Relaxed crystal structures

LiI (Fm-3m), relaxed in PBE:
{"group": "Fm-3m", "cell": {"a": 6.02}, "sites": [["Li", "4a", 0, 0, 0], ["I", "4b", 0.5, 0.5, 0.5]]}

LiI (P63mc), relaxed in PBE:
{"group": "P6_3mc", "cell": {"a": 4.565, "c": 7.408}, "sites": [["Li", "2b", "1/3", "2/3", 0.377], ["I", "2b", "1/3", "2/3", -0.0002]]}

LiI (Pnma), relaxed in PBE:
{"group": "Pnma", "cell": {"a": 7.502, "b": 4.692, "c": 7.944}, "sites": [["Li", "4c", 0.8542, 0.25, 0.0962], ["I", "4c", 0.2288, 0.25, 0.0758]]}

LiI (Fddd), relaxed in PBE:
{"group": "Fddd", "origin": 1, "cell": {"a": 12.489, "b": 10.818, "c": 9.394}, "sites": [["Li", "16e", 0.1381, 0, 0], ["I", "16f", 0, 0.2027, 0]]}

LiI (C2/c), relaxed in PBE:
{"group": "I2/a", "cell": {"a": 9.016, "b": 9.095, "c": 7.719, "beta": 96.06}, "sites": [["Li", "8f", 0.8888, 0.1222, 0.8628], ["I", "8f", 0.9194, 0.0975, 0.2258]]}

LiBr (P63mc), relaxed in PBE:
{"group": "P6_3mc", "cell": {"a": 4.191, "c": 6.748}, "sites": [["Li", "2b", "1/3", "2/3", 0.378], ["Br", "2b", "1/3", "2/3", -0.0013]]}

LiBr (R-3), relaxed in PBE:
{"group": "R-3", "cell": {"a": 11.149, "c": 11.812}, "sites": [["Li", "18f", -0.0215, 0.2133, 0.0934], ["Br", "18f", 0.2154, 0.2397, 0.1239]]}

Li2IBr (R3), relaxed in PBE:
{"group": "R3", "cell": {"a": 11.709, "c": 12.008}, "sites": [["Li", "9b", -0.0209, 0.1976, 0.092], ["Li", "9b", 0.0293, -0.2209, -0.0914], ["Br", "9b", 0.2089, 0.2323, 0.1237], ["I", "9b", -0.2131, -0.2434, -0.138]]}

LiI (I-43m), relaxed in PBE:
{"group": "I-43m", "cell": {"a": 8.737}, "sites": [["Li", "8c", 0.1466, 0.1466, 0.1466], ["I", "8c", 0.3277, 0.3277, 0.3277]]}
